Relaxed surfaces of Ag5Pd3 (R-3m)

Miller indices refer to the conventional cell with roughly a = 5.7 Å, c = 13.9 Å. A slab's termination, or an adsorbate's site, needn't be the most stable one. Unless it was free, the lattice is the bulk crystal's, which may come from another functional.

A (10-11) slab with O added as an adsorbate (Ag10OPd6), relaxed in RPBE with the first 8 atoms held:
17
Lattice="2.9008 5.0343 0 -5.8188 0 0 0 0 21.5178" pbc="T T F"
Ag -4.371 0.838 5.898
Ag -2.918 3.362 5.898
Ag 0.004 3.351 5.953
Pd -1.444 0.832 6.055
Ag -2.909 1.676 8.323
Pd 0 1.676 8.323
Ag -1.459 4.194 8.323
Pd 1.45 4.194 8.323
Pd -4.366 2.516 10.7
Ag -1.438 2.504 10.698
Ag -2.914 5.032 10.675
Ag 0.014 5.023 10.698
Pd -4.303 0.861 13.012
Pd -2.903 3.291 13.012
Ag -1.419 0.818 13.137
Ag 0.121 3.283 13.145
O -1.582 4.264 14.177

A (10-11) slab with O added as an adsorbate (Ag10OPd6), relaxed in RPBE with the first 8 atoms held:
17
Lattice="2.9008 5.0343 0 -5.8188 0 0 0 0 21.5178" pbc="T T F"
Ag -4.371 0.838 5.898
Ag -2.918 3.362 5.898
Ag 0.004 3.351 5.953
Pd -1.444 0.832 6.055
Ag -2.909 1.676 8.323
Pd 0 1.676 8.323
Ag -1.459 4.194 8.323
Pd 1.45 4.194 8.323
Pd -4.336 2.498 10.662
Ag -1.433 2.489 10.716
Ag -2.905 5.027 10.664
Ag 0.03 5.025 10.716
Pd -4.349 0.893 13.011
Pd -2.955 3.314 13.01
Ag 0.009 3.347 13.089
Ag -1.551 0.893 13.263
O -2.709 4.913 14.203

A (10-11) slab with O added as an adsorbate (Ag10OPd6), relaxed in RPBE with the first 8 atoms held:
17
Lattice="2.9008 5.0343 0 -5.8188 0 0 0 0 21.5178" pbc="T T F"
Ag -4.371 0.838 5.898
Ag -2.918 3.362 5.898
Ag 0.004 3.351 5.953
Pd -1.444 0.832 6.055
Ag -2.909 1.676 8.323
Pd 0 1.676 8.323
Ag -1.459 4.194 8.323
Pd 1.45 4.194 8.323
Pd -4.358 2.511 10.646
Ag -1.436 2.519 10.718
Ag -2.914 5.032 10.662
Ag 0.001 5.013 10.718
Pd -4.415 0.802 13.02
Pd -2.908 3.418 13.02
Ag -1.47 0.847 13.152
Ag -0.088 3.404 13.208
O -4.168 2.402 14.208
